Relaxed surfaces of Ca3IBrC16 (R3m)

Miller indices refer to the conventional cell with roughly a = 5.0 Å, c = 40.8 Å. A slab's termination, or an adsorbate's site, needn't be the most stable one. Unless it was free, the lattice is the bulk crystal's, which may come from another functional.

A (0001) slab (1 Br, 16 C, 3 Ca and 1 I atoms), relaxed in r2SCAN+rVV10 with the first 9 atoms held:
21
Lattice="4.9768 0 0 -2.4884 4.31 0 0 0 26.0526" pbc="T T F"
C 0 0 11.044
C 2.488 0.009 10.98
C 0 1.426 10.998
C 2.488 1.437 10.987
C 1.252 2.15 10.98
C 3.724 2.15 10.98
C -1.254 3.597 10.998
C 1.254 3.597 10.998
Ca 0 2.873 13.175
I 0 0 7.395
Ca 0 2.873 8.789
C 2.488 0.011 15.348
C 2.488 1.437 15.296
C 1.254 2.15 15.348
C 3.723 2.15 15.348
C 0 0 15.363
C 0 1.428 15.372
C -1.252 3.596 15.372
C 1.252 3.596 15.372
Ca 0 2.873 17.569
Br 2.488 1.437 18.658

A (10-17) slab (4 Br, 64 C, 12 Ca and 4 I atoms), relaxed in r2SCAN+rVV10 with the first 30 atoms held:
84
Lattice="4.9768 0 0 -2.4884 16.8733 0 0 0 28.5448" pbc="T T F"
C 1.236 3.637 11.829
C 3.741 3.637 11.829
C 0 4.014 12.438
C 2.488 4.088 12.392
Ca 2.488 1.461 12.543
C 0 15.71 12.69
C 2.488 15.767 12.66
C -1.254 16.155 13.259
C 1.254 16.155 13.259
Ca 0 7.588 13.363
C 0 4.912 13.547
C 2.488 4.931 13.546
Br 2.488 9.196 13.958
C 1.251 5.365 14.113
C 3.726 5.365 14.113
C 1.236 0.13 14.432
C 3.741 0.13 14.432
I 2.488 12.929 14.766
C 0 0.56 15.001
C 2.488 0.576 15.003
Ca 0 14.826 15.147
C 1.253 6.206 15.29
C 3.724 6.206 15.29
C 2.488 6.582 15.899
C 0 6.657 15.853
Ca 0 4.03 16.004
C 2.488 1.463 16.12
C 0 1.406 16.151
C 1.254 1.851 16.72
C 3.723 1.851 16.72
I 2.488 6.943 7.434
Ca 0 9.158 7.935
C -1.235 11.202 8.133
C 1.235 11.202 8.133
Ca 2.488 15.468 8.346
C 2.488 11.795 8.491
C 0 11.855 8.481
C 1.244 0.513 8.875
C 3.732 0.513 8.875
C 2.488 1.1 9.248
C 0 1.119 9.272
C 0 13.01 9.363
C 2.488 12.978 9.366
Ca 2.488 5.072 9.934
C -1.238 13.499 9.876
C 1.238 13.499 9.876
C 2.488 2.274 10.13
C 0 2.248 10.183
Br 0 6.64 10.519
C 1.238 2.757 10.671
C 3.739 2.757 10.671
C -1.241 14.441 10.972
C 1.241 14.441 10.972
I 0 10.265 11.502
C 0 14.859 11.542
C 2.488 14.895 11.529
Ca 2.488 12.063 11.76
Ca 2.488 10.276 16.679
Br 0 11.638 16.862
C 0 7.493 17.015
C 2.488 7.452 17.034
C 1.241 7.912 17.587
C 3.736 7.912 17.587
C 1.251 2.735 17.875
C 3.725 2.735 17.875
I 0 15.488 18.121
C 0 3.22 18.417
C 2.488 3.243 18.367
Ca 0 0.508 18.748
C -1.238 8.88 18.662
C 1.238 8.88 18.662
C 2.488 9.426 19.145
C 0 9.384 19.162
C 0 4.393 19.301
C 2.488 4.372 19.279
C 1.244 4.978 19.676
C 3.733 4.978 19.676
C 0 10.577 19.993
C 2.488 10.638 19.982
Ca 2.488 6.904 20.165
C -1.234 11.24 20.328
C 1.234 11.24 20.328
Ca 0 13.28 20.681
Br 2.488 15.44 20.981

A (01-18) slab (4 Br, 64 C, 12 Ca and 4 I atoms), relaxed in r2SCAN+rVV10 with the first 31 atoms held:
84
Lattice="4.9768 0 0 0 17.767 0 0 0 27.6803" pbc="T T F"
C 1.236 7.262 11.402
C 3.741 7.262 11.402
C 0 12.934 11.508
Ca 0 15.571 11.85
C 0 6.805 11.95
C 2.488 6.807 11.966
Ca 2.488 9.403 12.27
C 0 12.002 12.59
C 2.488 11.996 12.573
Ca 0 3.283 12.73
C 0 5.877 13.035
C 2.488 5.92 13.083
C 1.237 11.548 13.142
C 3.739 11.548 13.142
C 1.254 5.424 13.597
C 3.723 5.424 13.597
Br 2.488 15.355 13.551
I 0 0.437 14.083
C 1.236 10.592 14.227
C 3.741 10.592 14.227
C 1.252 4.474 14.689
C 3.724 4.474 14.689
C 0 10.085 14.732
C 2.488 10.146 14.794
Ca 2.488 12.783 15.137
C 2.488 4.017 15.237
C 0 4.019 15.253
Ca 0 6.615 15.557
C 0 9.208 15.859
C 2.488 9.213 15.877
Ca 2.488 0.495 16.017
I 0 5.32 7.696
Ca 0 12.492 8.041
C 1.251 16.512 8.021
C 3.726 16.512 8.021
C 0 15.916 8.373
C 2.488 15.882 8.402
Ca 2.488 0.694 8.481
C 1.244 10.592 8.645
C 3.733 10.592 8.645
C 0 9.981 9.036
C 2.488 10 9.006
Ca 2.488 6.175 9.265
C 0 14.796 9.321
C 2.488 14.77 9.333
C 2.488 8.792 9.841
C 1.25 14.284 9.841
C 3.727 14.284 9.841
C 0 8.816 9.901
C 1.236 8.267 10.344
C 3.74 8.267 10.344
Br 0 0.525 10.579
I 2.488 3.379 10.719
C 1.25 13.331 10.917
C 3.727 13.331 10.917
C 2.488 12.868 11.445
C 0 3.163 16.392
C 2.488 3.155 16.369
C 1.25 8.77 16.429
C 3.727 8.77 16.429
C 1.239 2.723 16.939
C 3.738 2.723 16.939
Br 0 12.531 16.865
I 2.488 15.334 17.22
C 1.25 7.785 17.503
C 3.726 7.785 17.503
C 1.239 1.766 18.014
C 3.738 1.766 18.014
C 2.488 7.242 17.951
C 0 7.267 18.01
Ca 0 10.048 18.41
C 0 1.272 18.515
C 2.488 1.251 18.531
C 2.488 6.083 18.822
C 0 6.066 18.852
C 1.245 5.473 19.216
C 3.732 5.473 19.216
C 0 0.161 19.45
C 2.488 0.13 19.48
Ca 0 15.353 19.54
Br 2.488 10.846 19.58
Ca 2.488 3.564 19.79
C 1.239 17.31 19.843
C 3.738 17.31 19.843

A (0001) slab (1 Br, 16 C, 3 Ca and 1 I atoms), relaxed in r2SCAN+rVV10 with the first 3 atoms held:
21
Lattice="4.9768 0 0 -2.4884 4.31 0 0 0 26.4379" pbc="T T F"
Ca 0 0 11.942
Br 0 2.873 12.878
I 0 0 15.394
Ca 0 0 7.502
C 0 2.873 9.624
C 1.252 0.723 9.707
C 3.725 0.723 9.707
C 0 1.447 9.681
C 2.488 1.437 9.694
C 2.488 2.865 9.707
C -1.235 3.586 9.681
C 1.235 3.586 9.681
Ca 0 2.873 16.68
C 0 0 18.918
C 2.488 0.004 18.902
C 0 1.431 18.915
C 2.488 1.437 18.872
C 1.247 2.153 18.902
C 3.729 2.153 18.902
C -1.249 3.595 18.915
C 1.249 3.595 18.915

A (1 0 -1 10) slab (4 Br, 64 C, 12 Ca and 4 I atoms), relaxed in r2SCAN+rVV10 with the first 34 atoms held:
84
Lattice="4.9768 0 0 0 19.7477 0 0 0 26.0627" pbc="T T F"
C 0 2.561 10.943
C 2.488 2.495 11
C 0 16.157 11.172
C 2.488 16.173 11.171
Ca 2.488 6.177 11.284
Ca 0 0.001 11.552
Br 0 7.864 11.589
I 0 11.681 11.73
Ca 2.488 13.615 11.773
C 0 3.592 11.931
C 2.488 3.575 11.935
C 2.488 17.241 12.116
C 0 17.191 12.156
C 1.237 4.12 12.413
C 3.739 4.12 12.413
C 1.254 17.728 12.639
C 3.723 17.728 12.639
C 1.236 5.153 13.424
C 3.741 5.153 13.424
C 1.252 18.769 13.644
C 3.724 18.769 13.644
C 2.488 5.696 13.9
C 0 5.631 13.957
C 0 19.308 14.128
C 2.488 19.292 14.129
Ca 0 9.313 14.242
Ca 2.488 3.136 14.509
Br 2.488 11 14.546
I 2.488 14.817 14.687
Ca 0 16.751 14.73
C 0 6.71 14.892
C 2.488 6.728 14.888
C 0 0.629 15.073
C 2.488 0.579 15.113
Ca 2.488 16.22 7.701
Br 2.488 4.13 7.827
C 1.245 18.18 8.046
C 3.732 18.18 8.046
C 1.234 12.16 8.185
C 3.742 12.16 8.185
Ca 0 2.866 8.328
C 0 18.804 8.347
C 0 12.854 8.447
C 2.488 18.827 8.374
Ca 0 10.13 8.521
C 2.488 12.793 8.465
I 2.488 7.984 8.608
C 0 0.341 9.063
C 2.488 0.321 9.128
C 0 14.097 9.197
C 2.488 14.055 9.217
C 1.253 0.905 9.524
C 3.724 0.905 9.524
C 1.237 14.632 9.662
C 3.74 14.632 9.662
C 1.253 2.005 10.484
C 3.724 2.005 10.484
C 1.239 15.677 10.654
C 3.738 15.677 10.654
C 1.248 7.206 15.404
C 3.729 7.206 15.404
C 1.234 1.127 15.583
C 3.743 1.127 15.583
C 1.25 8.222 16.42
C 3.727 8.222 16.42
C 1.236 2.219 16.553
C 3.741 2.219 16.553
C 2.488 8.725 16.916
C 0 8.783 16.882
C 0 2.796 16.961
C 2.488 2.782 17.015
Ca 2.488 0.214 17.648
Br 0 14.31 17.566
C 0 4.035 17.721
C 2.488 4.06 17.745
C 2.488 9.911 17.744
C 0 9.979 17.731
Ca 2.488 12.665 17.793
I 0 18.135 17.873
C 1.244 4.681 18.052
C 3.733 4.681 18.052
C 1.257 10.59 18.059
C 3.72 10.59 18.059
Ca 0 6.641 18.422

A (11-20) slab (5 Br, 80 C, 15 Ca and 5 I atoms), relaxed in r2SCAN+rVV10:
105
Lattice="8.62 0 0 2.8733 13.5488 0 0 0 27.4483" pbc="T T F"
C 3.765 1.875 7.701
C 4.992 1.97 7.683
C 6.513 11.622 7.682
C 7.743 11.697 7.692
Ca 8.616 0.026 8.037
Ca 2.669 9.756 8.321
Ca 8.839 3.898 8.487
I 8.622 7.966 8.498
C 7.286 2.03 8.744
C 4.218 11.56 8.737
C 1.471 1.851 8.754
C 2.857 1.883 8.776
C 5.895 2.034 8.767
C 5.607 11.539 8.761
C 8.649 11.654 8.77
C 10.033 11.708 8.752
Br 2.73 5.242 8.965
C 0.792 1.922 10.011
C 3.653 2.02 9.999
C 7.953 1.964 10.005
C 5.094 2.066 9.997
C 6.409 11.463 9.99
C 7.852 11.49 9.992
C 3.55 11.577 10.002
C 10.715 11.607 10.008
I 4.213 8.03 11.008
Ca 7.191 9.067 11
Ca 4.35 4.525 11.146
C 2.921 2.128 11.246
C 5.822 2.124 11.247
Br 7.209 5.323 11.194
C 5.682 11.379 11.242
C 8.586 11.363 11.241
C 10.011 11.446 11.246
C 4.262 11.478 11.246
C 7.242 2.029 11.25
C 1.497 2.052 11.25
Ca 7.194 13.517 11.547
C 7.959 2.145 12.477
C 0.779 2.165 12.479
C 3.648 2.242 12.486
C 5.091 2.258 12.484
C 6.415 11.232 12.482
C 7.858 11.248 12.484
C 10.728 11.332 12.475
C 3.548 11.351 12.473
C 1.504 2.192 13.724
C 2.933 2.154 13.724
C 5.806 2.214 13.724
C 7.234 2.213 13.724
Ca 8.633 4.513 13.724
Br 2.953 5.464 13.724
I 8.523 7.891 13.724
Ca 2.885 9.039 13.724
C 4.273 11.276 13.724
C 5.702 11.27 13.724
C 8.572 11.333 13.724
C 10.004 11.294 13.724
Ca 2.877 13.514 13.724
C 7.959 2.145 14.971
C 0.779 2.165 14.969
C 3.648 2.242 14.963
C 5.091 2.258 14.965
C 6.415 11.232 14.966
C 7.858 11.248 14.964
C 10.728 11.332 14.973
C 3.548 11.351 14.976
Ca 7.194 13.517 15.901
C 7.242 2.029 16.198
C 1.497 2.052 16.198
C 2.921 2.128 16.202
C 5.822 2.124 16.202
C 5.682 11.379 16.207
C 8.586 11.363 16.207
C 10.011 11.446 16.202
C 4.262 11.478 16.203
Ca 4.35 4.525 16.303
Br 7.209 5.323 16.254
I 4.213 8.03 16.44
Ca 7.191 9.067 16.448
C 0.792 1.922 17.438
C 3.653 2.02 17.45
C 7.953 1.964 17.443
C 3.55 11.577 17.447
C 10.715 11.607 17.44
C 5.094 2.066 17.452
C 6.409 11.463 17.458
C 7.852 11.49 17.457
Br 2.73 5.242 18.483
C 1.471 1.851 18.694
C 2.857 1.883 18.672
C 5.895 2.034 18.682
C 7.286 2.03 18.704
C 5.607 11.539 18.688
C 4.218 11.56 18.711
C 8.649 11.654 18.679
C 10.033 11.708 18.697
Ca 8.839 3.898 18.962
I 8.622 7.966 18.951
Ca 2.669 9.756 19.127
Ca 8.616 0.026 19.411
C 3.765 1.875 19.747
C 4.992 1.97 19.765
C 6.513 11.622 19.767
C 7.743 11.697 19.756

A (01-12) slab (3 Br, 48 C, 9 Ca and 3 I atoms), relaxed in r2SCAN+rVV10 with the first 25 atoms held:
63
Lattice="4.9768 0 0 0 13.8501 0 0 0 28.5522" pbc="T T F"
C 0 0.875 11.934
C 2.488 0.959 11.96
C 0 10.216 12.437
C 2.488 10.276 12.459
Br 0 4.06 12.61
C 1.254 10.084 13.147
C 3.723 10.084 13.147
C 0 0.638 13.342
C 2.488 0.651 13.355
Ca 0 7.789 13.4
C 1.251 0.514 14.057
C 3.726 0.514 14.057
Ca 0 12.063 14.307
C 1.252 9.766 14.559
C 3.724 9.766 14.559
Ca 0 2.548 15.226
C 0 9.633 15.271
C 2.488 9.624 15.258
C 1.253 0.188 15.465
C 3.724 0.188 15.465
I 0 5.925 15.943
C 0 0.065 16.176
C 2.488 13.831 16.151
C 2.488 9.322 16.653
C 0 9.382 16.676
Ca 2.488 0.335 7.388
I 0 7.968 7.948
Ca 2.488 9.666 8.504
C 0 12.199 8.561
C 2.488 12.169 8.613
C 0 1.579 9.112
C 2.488 1.711 9.213
C 1.231 11.841 9.223
C 3.746 11.841 9.223
C 1.231 1.456 9.859
C 3.746 1.456 9.859
C 1.236 11.125 10.499
C 3.741 11.125 10.499
Ca 2.488 3.531 10.927
C 0 10.786 11.123
C 2.488 10.813 11.13
C 1.236 1.078 11.264
C 3.741 1.078 11.264
I 2.488 6.885 11.587
Br 2.488 3.174 16.807
C 1.237 9.201 17.351
C 3.74 9.201 17.351
C 2.488 13.328 17.488
C 0 13.367 17.499
Ca 2.488 6.769 17.88
C 1.235 13.051 18.134
C 3.742 13.051 18.134
C 1.23 8.863 18.768
C 3.747 8.863 18.768
C 2.488 8.623 19.423
C 1.231 12.399 19.446
C 3.746 12.399 19.446
C 0 8.733 19.506
Ca 2.488 0.84 19.882
C 0 12.043 20.111
C 2.488 12.1 20.069
Br 0 2.223 20.225
Ca 2.488 10.049 21.224

A (11-29) slab (5 Br, 80 C, 15 Ca and 5 I atoms), relaxed in r2SCAN+rVV10 with the first 53 atoms held:
105
Lattice="8.62 0 0 -1.4367 15.4693 0 0 0 29.062" pbc="T T F"
Ca 4.31 0.28 12.382
C 2.15 8.148 12.447
Ca 7.183 10.667 12.423
C -0.714 13.197 12.389
C 2.15 13.166 12.39
C 3.596 13.19 12.401
C 6.46 13.174 12.374
Ca 2.873 5.639 12.494
C 6.46 8.14 12.461
C -0.713 8.155 12.471
C 3.597 8.164 12.454
Br 7.183 1.1 12.834
C 1.437 12.517 13.443
C 4.319 7.544 13.544
C 5.747 7.549 13.547
C 0.01 12.57 13.472
C 4.31 12.583 13.479
C 5.739 12.593 13.485
C 0 7.6 13.574
C 1.426 7.559 13.552
I 4.31 3.304 14.048
C 2.15 6.94 14.641
C 6.46 6.947 14.626
C 7.907 6.964 14.634
Ca 2.873 9.466 14.603
C -0.714 11.989 14.58
C 2.15 11.974 14.554
C 3.596 11.996 14.568
C 6.46 11.965 14.569
Ca 7.183 14.548 14.562
Ca 7.183 4.438 14.674
C 3.597 6.955 14.65
Br 1.437 15.368 15.014
C 5.747 11.316 15.622
C 0.009 6.343 15.723
C 1.437 6.349 15.726
C 5.736 6.359 15.732
C 0 11.383 15.659
C 1.429 11.392 15.664
C 4.32 11.369 15.651
C 4.31 6.399 15.754
I 0 2.103 16.228
C -0.714 10.795 16.748
C 2.15 10.764 16.749
C 6.46 10.773 16.733
Ca 2.873 13.347 16.741
C 2.15 5.747 16.806
C 6.46 5.739 16.82
C 3.597 5.763 16.813
C 7.907 5.754 16.83
Ca 7.183 8.265 16.782
C 3.596 10.789 16.76
Ca 2.873 3.237 16.853
I 0.639 6.825 7.824
Ca 2.693 9.139 8.016
C 6.563 10.807 8.445
C -0.827 10.87 8.484
C 5.649 10.202 9.335
C 0.075 10.3 9.408
C 4.265 10.315 9.379
C 1.451 10.444 9.488
Ca 2.878 12.497 9.802
I 4.553 5.531 9.879
Ca 7.321 6.853 10.209
C -0.718 9.485 10.338
C 6.453 9.451 10.317
C 3.594 9.626 10.444
C -0.82 14.35 10.386
C 6.571 14.278 10.359
C 2.142 9.664 10.478
C 0.091 13.844 11.344
C 4.268 13.818 11.306
C 5.653 13.757 11.295
C 0.016 8.823 11.409
C 5.726 8.803 11.395
C 1.438 8.87 11.441
C 4.307 8.868 11.436
C 1.48 13.898 11.355
I 0.068 4.496 11.825
Br 5.571 14.246 17.195
C 4.31 10.05 17.753
C 1.44 10.081 17.78
C 5.731 10.104 17.791
C 0.021 10.153 17.823
C 4.267 5.045 17.861
C 0.094 5.144 17.897
C 1.478 5.085 17.886
C 5.655 5.087 17.863
C 3.607 9.258 18.717
C 6.565 4.558 18.809
C 7.796 4.609 18.824
C 2.157 9.33 18.78
Br 0.829 13.582 18.759
C -0.706 9.524 18.909
C 6.468 9.473 18.877
Ca 6.93 12.217 18.852
Ca 2.842 6.478 19.366
C 4.306 8.479 19.704
C 5.678 8.659 19.809
C 1.488 8.688 19.874
C 0.1 8.804 19.913
C 6.574 8.136 20.771
C 7.803 8.225 20.816
Br 4.832 12.148 20.819
Ca 3.155 9.822 21.171

A (11-26) slab (5 Br, 80 C, 15 Ca and 5 I atoms), relaxed in r2SCAN+rVV10 with the first 43 atoms held:
105
Lattice="8.62 0 0 2.8733 14.4339 0 0 0 28.2362" pbc="T T F"
Ca 7.183 11.861 11.799
I 8.62 5.685 12.182
C 2.15 9.375 12.203
C 3.597 9.392 12.208
C 6.46 9.369 12.218
C 7.907 9.385 12.225
C 10.057 13.844 12.527
C 8.63 13.9 12.548
Ca 2.873 6.902 12.628
C 4.31 13.915 12.554
C 5.739 13.925 12.557
Ca 4.31 1.587 13.327
C 4.319 8.943 13.378
C 5.747 8.949 13.38
C 8.62 9.003 13.4
C 10.046 8.96 13.384
Br 7.183 2.466 13.65
C 3.596 13.499 13.719
C 6.46 13.468 13.724
C 7.906 13.494 13.732
C 10.77 13.474 13.708
Ca 2.873 11.003 14.135
I 4.31 4.827 14.517
C 6.46 8.517 14.538
C 7.907 8.534 14.543
C 2.15 8.511 14.554
C 3.597 8.527 14.561
C 4.32 13.042 14.884
C 5.747 12.986 14.863
C 8.62 13.057 14.889
C 10.049 13.067 14.893
Ca 7.183 6.044 14.964
Ca 8.62 0.729 15.663
C 4.31 8.145 15.736
C 5.736 8.102 15.72
C 8.629 8.085 15.714
C 10.057 8.091 15.716
Br 2.873 1.608 15.986
C 6.46 12.616 16.044
C 3.596 12.636 16.067
C 7.906 12.641 16.055
C 10.77 12.61 16.06
Ca 7.183 10.145 16.471
I 9.057 7.168 7.824
Ca 2.789 9.273 7.84
C 6.56 11.224 7.767
C 7.791 11.257 7.784
C 5.65 10.834 8.776
C 4.266 10.93 8.793
C 8.7 10.883 8.798
C 10.079 10.984 8.821
Ca 2.853 13.043 8.837
C 3.703 0.531 9.15
C 4.932 0.609 9.167
I 4.324 6.723 9.705
C 6.453 10.321 9.896
C 7.901 10.333 9.901
C 2.141 10.488 9.984
C 3.597 10.485 9.979
C 1.411 0.137 10.136
C 2.795 0.171 10.167
C 5.841 0.285 10.2
C 7.231 0.276 10.174
Ca 7.218 7.768 10.18
Ca 8.773 2.147 10.594
C 4.307 9.943 11.102
C 5.725 9.875 11.071
C 8.635 9.863 11.067
C 10.057 9.908 11.088
C 3.607 14.215 11.346
C 10.767 14.231 11.347
C 6.467 14.296 11.355
C 7.909 14.325 11.364
Br 2.676 3.191 11.606
I 8.719 4.043 16.812
C 6.457 7.694 16.914
C 7.901 7.717 16.919
C 2.142 7.793 16.926
C 3.599 7.777 16.925
C 4.311 12.096 17.177
C 5.732 12.146 17.2
C 8.64 12.132 17.195
C 10.057 12.057 17.161
Ca 2.737 5.484 17.874
Ca 7.112 14.319 17.995
C 4.265 7.339 18.115
C 5.653 7.325 18.087
C 8.699 7.42 18.113
C 10.082 7.459 18.145
C 3.607 11.534 18.289
C 10.768 11.536 18.293
Br 7.004 0.671 18.402
C 6.466 11.708 18.376
C 7.912 11.718 18.379
C 6.562 7.014 19.124
C 7.791 7.082 19.137
Ca 2.888 9.049 19.422
C 4.286 11.092 19.474
C 10.1 11.141 19.496
C 5.665 11.203 19.498
C 8.716 11.243 19.514
Br 2.225 0.412 19.916
Ca 2.949 12.902 20.297
C 6.574 10.876 20.529
C 7.806 10.903 20.541

A (10-14) slab (3 Br, 48 C, 9 Ca and 3 I atoms), relaxed in r2SCAN+rVV10 with the first 25 atoms held:
63
Lattice="4.9768 0 0 0 14.7171 0 0 0 27.3186" pbc="T T F"
C 0 1.436 11.478
C 2.488 1.455 11.481
Ca 0 4.081 11.928
C 0 11.582 11.867
C 2.488 11.597 11.873
C 1.251 1.744 12.134
C 3.726 1.744 12.134
Br 2.488 5.504 12.885
C 0 12.133 13.184
C 2.488 12.195 13.168
C 1.253 2.284 13.476
C 3.724 2.284 13.476
Ca 0 0.001 13.658
C 1.254 12.432 13.842
C 3.723 12.432 13.842
C 0 2.59 14.129
C 2.488 2.507 14.156
I 2.488 8.942 14.547
C 1.252 12.98 15.181
C 3.724 12.98 15.181
C 0 3.138 15.449
C 2.488 3.119 15.446
Ca 0 10.696 15.364
C 0 13.279 15.841
C 2.488 13.265 15.835
Br 0 2.311 6.592
Ca 2.488 1.015 7.223
Ca 2.488 11.305 7.484
C 0 13.446 8.097
C 2.488 13.518 8.114
C 1.228 13.944 8.653
C 3.749 13.944 8.653
I 0 5.751 9.336
C 0 10.002 9.456
C 2.488 10.085 9.472
Ca 2.488 7.855 9.631
C 1.237 0.2 9.743
C 3.74 0.2 9.743
C 1.229 10.451 10.049
C 3.747 10.451 10.049
C 0 0.643 10.289
C 2.488 0.652 10.285
C 1.241 11.245 11.263
C 3.735 11.245 11.263
C 1.24 3.372 16.111
C 3.737 3.372 16.111
Ca 2.488 5.883 16.329
Br 0 7.177 16.851
C 0 14.036 17.046
C 2.488 14.019 17.057
C 1.235 3.754 17.521
C 3.742 3.754 17.521
C 1.235 14.407 17.645
C 3.742 14.407 17.645
C 2.488 3.923 18.192
C 0 3.858 18.269
C 1.228 0.42 18.91
C 3.748 0.42 18.91
I 0 11.033 18.853
C 2.488 0.701 19.541
Ca 2.488 12.96 19.507
C 0 0.793 19.56
Ca 2.488 2.896 20.281

A (10-14) slab (5 Br, 80 C, 15 Ca and 5 I atoms), relaxed in r2SCAN+rVV10 with the first 25 atoms held:
105
Lattice="4.9768 0 0 0 14.7171 0 0 0 35.2543" pbc="T T F"
C 0 3.138 15.449
C 2.488 3.119 15.446
C 0 13.279 15.841
C 2.488 13.265 15.835
Ca 2.488 5.764 15.895
C 1.237 3.427 16.102
C 3.739 3.427 16.102
Br 0 7.186 16.853
C 0 13.878 17.135
C 2.488 13.816 17.152
C 1.236 3.967 17.443
C 3.741 3.967 17.443
Ca 2.488 1.684 17.626
C 1.235 14.115 17.81
C 3.742 14.115 17.81
C 0 4.19 18.124
C 2.488 4.273 18.097
I 0 10.625 18.515
C 1.236 14.663 19.148
C 3.741 14.663 19.148
Ca 2.488 12.379 19.332
C 0 4.802 19.414
C 2.488 4.82 19.417
C 0 0.23 19.803
C 2.488 0.245 19.809
Br 0 1.738 6.695
Ca 2.488 0.537 7.47
Ca 2.488 10.82 7.809
C 0 12.971 8.409
C 2.488 13.039 8.434
C 1.227 13.503 8.939
C 3.749 13.503 8.939
I 0 5.266 9.156
Ca 2.488 7.311 9.8
C 0 9.495 9.759
C 2.488 9.563 9.785
C 1.234 14.551 9.957
C 3.742 14.551 9.957
C 1.229 9.984 10.323
C 3.748 9.984 10.323
C 0 0.333 10.464
C 2.488 0.321 10.465
C 1.239 10.895 11.449
C 3.737 10.895 11.449
C 2.488 1.224 11.579
C 0 1.26 11.558
Ca 0 3.986 11.927
C 0 11.304 12.016
C 2.488 11.32 12.002
C 1.253 1.629 12.172
C 3.724 1.629 12.172
Br 2.488 5.552 12.556
C 0 12.061 13.229
C 2.488 12.079 13.214
C 1.253 2.279 13.475
C 3.723 2.279 13.475
Ca 0 0.014 13.771
C 1.254 12.385 13.862
C 3.723 12.385 13.862
C 2.488 2.523 14.146
C 0 2.589 14.127
I 2.488 8.845 14.573
C 1.252 12.962 15.192
C 3.725 12.962 15.192
Ca 0 10.53 15.339
Ca 0 7.496 19.923
C 1.251 5.108 20.068
C 3.726 5.108 20.068
Br 2.488 8.801 20.927
C 0 0.735 21.139
C 2.488 0.835 21.105
Ca 0 3.267 21.409
C 1.253 5.571 21.439
C 3.724 5.571 21.439
C 1.253 1.054 21.785
C 3.724 1.054 21.785
C 0 5.813 22.109
C 2.488 5.754 22.128
I 2.488 12.391 22.508
C 1.252 1.692 23.084
C 3.725 1.692 23.084
C 0 6.235 23.472
C 2.488 6.201 23.485
Ca 0 14.065 23.451
C 0 2.054 23.702
C 2.488 2.051 23.703
C 1.236 6.427 24.156
C 3.741 6.427 24.156
Ca 2.488 8.869 24.382
Br 0 10.294 24.511
C 0 2.797 24.918
C 2.488 2.789 24.926
C 1.233 3.144 25.536
C 3.744 3.144 25.536
C 1.232 6.824 25.559
C 3.745 6.824 25.559
C 2.488 7.031 26.215
C 0 6.984 26.301
I 0 14.376 26.693
C 1.228 3.793 26.841
C 3.749 3.793 26.841
Ca 2.488 1.622 27.342
C 2.488 4.034 27.488
C 0 4.117 27.52
Ca 2.488 6.169 28.356

A (11-23) slab (5 Br, 80 C, 15 Ca and 5 I atoms), relaxed in r2SCAN+rVV10 with the first 41 atoms held:
105
Lattice="8.62 0 0 -1.4367 13.7754 0 0 0 28.0362" pbc="T T F"
C 7.183 0.73 11.951
C 1.437 0.805 11.965
C 2.865 0.816 11.967
C 5.757 0.79 11.962
Ca 4.31 3.011 12.37
C 2.15 10.043 12.405
C 6.46 10.046 12.389
C -0.713 10.064 12.391
C 3.597 10.061 12.409
Br 7.183 3.932 12.539
I 4.31 6.407 12.994
C 0.722 0.592 13.184
C 3.587 0.563 13.194
C 5.032 0.59 13.197
C 7.897 0.566 13.177
Ca 7.183 7.681 13.228
C 0.009 9.82 13.621
C 1.437 9.826 13.622
C 5.736 9.838 13.624
C 4.31 9.883 13.632
Ca 7.183 11.978 14.017
C 1.447 0.34 14.41
C 2.873 0.281 14.399
C 5.747 0.355 14.412
C 7.175 0.366 14.414
Ca 0 2.562 14.818
C 2.15 9.597 14.836
C 3.597 9.615 14.838
C -0.713 9.611 14.857
C 6.46 9.594 14.852
Br 2.873 3.482 14.987
I 0 5.957 15.441
C 0.722 0.14 15.645
C 3.587 0.117 15.625
C 5.032 0.143 15.631
C 7.897 0.114 15.642
Ca 2.873 7.231 15.675
C 0 9.433 16.08
C 1.426 9.388 16.071
C 4.319 9.371 16.068
C 5.747 9.377 16.069
C 2.247 11.219 7.73
C 3.478 11.275 7.75
Ca 7.039 9.327 8.038
I 4.626 7.32 8.239
C 3.7 1.377 8.45
C 4.93 1.426 8.45
Ca 7.189 13.162 8.475
C 1.338 10.961 8.78
C 4.383 11.05 8.808
C -0.048 11.051 8.778
C 5.763 11.162 8.818
C 1.407 1.148 9.483
C 2.791 1.165 9.506
C 5.837 1.232 9.516
C 7.225 1.219 9.493
Ca 0.072 3.162 9.627
C 2.142 10.619 9.964
C 3.587 10.643 9.972
C -0.716 10.795 10.018
C 6.448 10.815 10.029
I -0.206 7.106 10.162
Br 2.491 4.408 10.603
Ca 2.839 8.044 10.61
C 0.732 0.937 10.728
C 7.892 0.932 10.725
C 3.592 0.994 10.722
C 5.033 1.009 10.725
C 1.415 10.346 11.19
C 4.322 10.34 11.19
C -0.004 10.426 11.208
C 5.744 10.399 11.205
Ca 2.866 12.429 11.68
Ca 2.876 11.521 16.347
C 0.003 13.547 16.823
C 5.747 13.506 16.814
C 1.424 13.613 16.839
C 4.329 13.6 16.837
Ca 4.316 2.239 17.346
C 2.151 9.194 17.315
C 3.593 9.208 17.317
C -0.709 9.258 17.311
C 6.454 9.255 17.309
Br 7.278 2.833 17.731
I 4.58 5.552 17.663
C -0.702 13.138 18
C 6.458 13.147 18.006
C 2.158 13.334 18.06
C 3.601 13.353 18.065
C 1.349 9.003 18.531
C 4.393 9.062 18.538
Ca 7.129 7.129 18.599
C -0.038 9.022 18.555
C 5.777 9.078 18.56
C -0.021 12.848 19.226
C 1.359 12.964 19.234
Br 2.34 2.732 19.338
C 5.789 12.93 19.252
C 4.405 13.034 19.254
C 2.255 8.835 19.601
C 3.486 8.879 19.601
Ca 7.177 10.867 19.566
Ca 0.103 0.997 19.813
C 2.266 12.774 20.298
C 3.497 12.819 20.316
